Relaxed structures from a DFT study of an adlayer of atomic Si on Al-terminated θ-CuAl2(001)

They can include metastable forms and reference structures, such as a clean host or a free molecule. Learned potentials proposed many of the starting structures, and made any amorphous part.

A slab (Al64Cu24Si26), relaxed in rev-vdW-DF2 with the first 48 atoms held:
114
Lattice="12.0884 0 0 0 12.0884 0 0 0 22.5" pbc="T T F"
Al 3.979 0.957 6
Al 10.023 0.957 6
Al 0.957 2.065 6
Al 7.001 2.065 6
Al 5.088 3.979 6
Al 11.132 3.979 6
Al 2.065 5.088 6
Al 8.11 5.088 6
Al 3.979 7.001 6
Al 10.023 7.001 6
Al 0.957 8.11 6
Al 7.001 8.11 6
Al 5.088 10.023 6
Al 11.132 10.023 6
Al 2.065 11.132 6
Al 8.11 11.132 6
Cu 0 0 7.218
Cu 6.044 0 7.218
Cu 3.022 3.022 7.218
Cu 9.066 3.022 7.218
Cu 0 6.044 7.218
Cu 6.044 6.044 7.218
Cu 3.022 9.066 7.218
Cu 9.066 9.066 7.218
Al 2.065 0.957 8.435
Al 8.11 0.957 8.435
Al 5.088 2.065 8.435
Al 11.132 2.065 8.435
Al 0.957 3.979 8.435
Al 7.001 3.979 8.435
Al 3.979 5.088 8.435
Al 10.023 5.088 8.435
Al 2.065 7.001 8.435
Al 8.11 7.001 8.435
Al 5.088 8.11 8.435
Al 11.132 8.11 8.435
Al 0.957 10.023 8.435
Al 7.001 10.023 8.435
Al 3.979 11.132 8.435
Al 10.023 11.132 8.435
Cu 0 0 9.653
Cu 6.044 0 9.653
Cu 3.022 3.022 9.653
Cu 9.066 3.022 9.653
Cu 0 6.044 9.653
Cu 6.044 6.044 9.653
Cu 3.022 9.066 9.653
Cu 9.066 9.066 9.653
Al 3.97 0.903 10.803
Al 0.911 2.056 10.782
Al 5.077 3.9 10.801
Al 11.091 3.961 10.802
Al 8.08 5.064 10.829
Al 3.929 6.978 10.833
Al 9.953 6.988 10.776
Al 5.127 10.002 10.819
Al 11.169 10.042 10.813
Al 2.076 11.099 10.81
Al 8.202 11.202 10.766
Al 10.051 1.012 10.903
Al 7.046 2.058 10.874
Al 2.051 5.069 10.85
Al 0.984 8.133 10.883
Al 7.08 8.07 10.878
Cu 5.958 5.964 12.047
Cu 6.176 12.081 12.012
Cu 2.955 2.943 12.142
Cu 12.028 6.048 12.076
Cu 9.12 9.207 12.053
Cu 0 12.077 12.096
Cu 3.039 9.097 12.233
Cu 9.072 3.064 12.268
Al 2.11 0.763 13.044
Al 0.65 3.817 12.976
Al 5.211 8.143 13.015
Al 11.113 8.187 13.034
Al 5.085 1.94 13.119
Al 7.056 10.114 13.094
Al 6.837 3.937 13.198
Al 3.981 4.947 13.166
Al 9.665 5.492 13.162
Al 2.169 6.924 13.183
Al 1.01 10.158 13.286
Al 4.243 11.202 13.267
Al 8.057 0.933 13.368
Al 10.204 11.104 13.377
Al 11.077 1.871 13.45
Al 8.575 7.995 14.05
Si 6.803 6.357 14.226
Si 0.05 6.009 14.444
Si 2.576 2.935 14.551
Si 3.256 9.026 14.726
Si 8.984 3.212 14.794
Si 11.84 9.146 15.308
Si 5.081 3.82 15.367
Si 5.523 1.129 15.469
Si 8.71 11.461 15.459
Si 2.173 0.579 15.568
Si 3.712 5.763 15.606
Si 10.394 7.21 15.599
Si 5.111 7.619 15.583
Si 7.046 9.834 15.619
Si 11.911 0.845 15.724
Si 0.846 4.172 15.718
Si 1.527 7.578 15.697
Si 4.984 10.946 15.708
Si 7.329 4.639 15.845
Si 7.802 1.481 16.011
Si 10.963 2.917 16.226
Si 7.415 7.628 16.43
Si 10.829 10.988 16.38
Si 2.802 10.554 16.583
Si 3.728 2.251 16.679
Si 1.996 5.737 17.214

A slab (Al64Cu24Si28), relaxed in rev-vdW-DF2 with the first 48 atoms held:
116
Lattice="12.0884 0 0 0 12.0884 0 0 0 22.5" pbc="T T F"
Al 3.979 0.957 6
Al 10.023 0.957 6
Al 0.957 2.065 6
Al 7.001 2.065 6
Al 5.088 3.979 6
Al 11.132 3.979 6
Al 2.065 5.088 6
Al 8.11 5.088 6
Al 3.979 7.001 6
Al 10.023 7.001 6
Al 0.957 8.11 6
Al 7.001 8.11 6
Al 5.088 10.023 6
Al 11.132 10.023 6
Al 2.065 11.132 6
Al 8.11 11.132 6
Cu 0 0 7.218
Cu 6.044 0 7.218
Cu 3.022 3.022 7.218
Cu 9.066 3.022 7.218
Cu 0 6.044 7.218
Cu 6.044 6.044 7.218
Cu 3.022 9.066 7.218
Cu 9.066 9.066 7.218
Al 2.065 0.957 8.435
Al 8.11 0.957 8.435
Al 5.088 2.065 8.435
Al 11.132 2.065 8.435
Al 0.957 3.979 8.435
Al 7.001 3.979 8.435
Al 3.979 5.088 8.435
Al 10.023 5.088 8.435
Al 2.065 7.001 8.435
Al 8.11 7.001 8.435
Al 5.088 8.11 8.435
Al 11.132 8.11 8.435
Al 0.957 10.023 8.435
Al 7.001 10.023 8.435
Al 3.979 11.132 8.435
Al 10.023 11.132 8.435
Cu 0 0 9.653
Cu 6.044 0 9.653
Cu 3.022 3.022 9.653
Cu 9.066 3.022 9.653
Cu 0 6.044 9.653
Cu 6.044 6.044 9.653
Cu 3.022 9.066 9.653
Cu 9.066 9.066 9.653
Al 3.971 0.949 10.807
Al 10.015 0.948 10.806
Al 0.941 2.081 10.822
Al 6.986 2.08 10.822
Al 5.103 3.963 10.822
Al 11.146 3.964 10.823
Al 2.073 5.097 10.807
Al 8.117 5.095 10.808
Al 3.969 6.993 10.806
Al 10.013 6.991 10.806
Al 0.942 8.125 10.822
Al 6.985 8.125 10.822
Al 5.102 10.008 10.823
Al 11.147 10.007 10.822
Al 2.075 11.141 10.807
Al 8.119 11.14 10.807
Cu 0.002 0 12.113
Cu 6.047 0 12.113
Cu 3.022 3.024 12.112
Cu 9.066 3.021 12.113
Cu 6.042 6.044 12.112
Cu 12.087 6.044 12.113
Cu 3.021 9.069 12.114
Cu 9.065 9.065 12.113
Al 2.119 0.909 13.114
Al 8.165 0.903 13.112
Al 3.922 5.143 13.11
Al 9.969 5.136 13.115
Al 8.155 6.948 13.115
Al 2.11 6.957 13.121
Al 3.932 11.186 13.116
Al 9.976 11.179 13.116
Al 5.106 2.084 13.202
Al 11.153 2.084 13.202
Al 0.934 3.961 13.202
Al 6.98 3.959 13.203
Al 5.105 8.131 13.201
Al 11.151 8.131 13.201
Al 0.935 10.002 13.202
Al 6.981 10.001 13.203
Si 0.012 0.001 14.508
Si 6.059 0 14.508
Si 3.022 3.032 14.506
Si 9.066 3.016 14.508
Si 6.032 6.044 14.507
Si 12.078 6.045 14.509
Si 3.021 9.079 14.51
Si 9.064 9.058 14.508
Si 1.784 1.25 15.768
Si 4.306 1.28 15.799
Si 7.82 1.25 15.772
Si 10.356 1.282 15.807
Si 0.005 3.022 15.773
Si 6.039 3.024 15.772
Si 1.733 4.769 15.81
Si 4.264 4.8 15.77
Si 7.781 4.761 15.804
Si 10.309 4.793 15.771
Si 1.773 7.293 15.769
Si 4.298 7.337 15.806
Si 7.817 7.281 15.768
Si 10.351 7.331 15.813
Si 6.048 9.063 15.774
Si 12.082 9.071 15.775
Si 1.735 10.802 15.818
Si 4.276 10.847 15.77
Si 7.785 10.799 15.815
Si 10.307 10.848 15.764
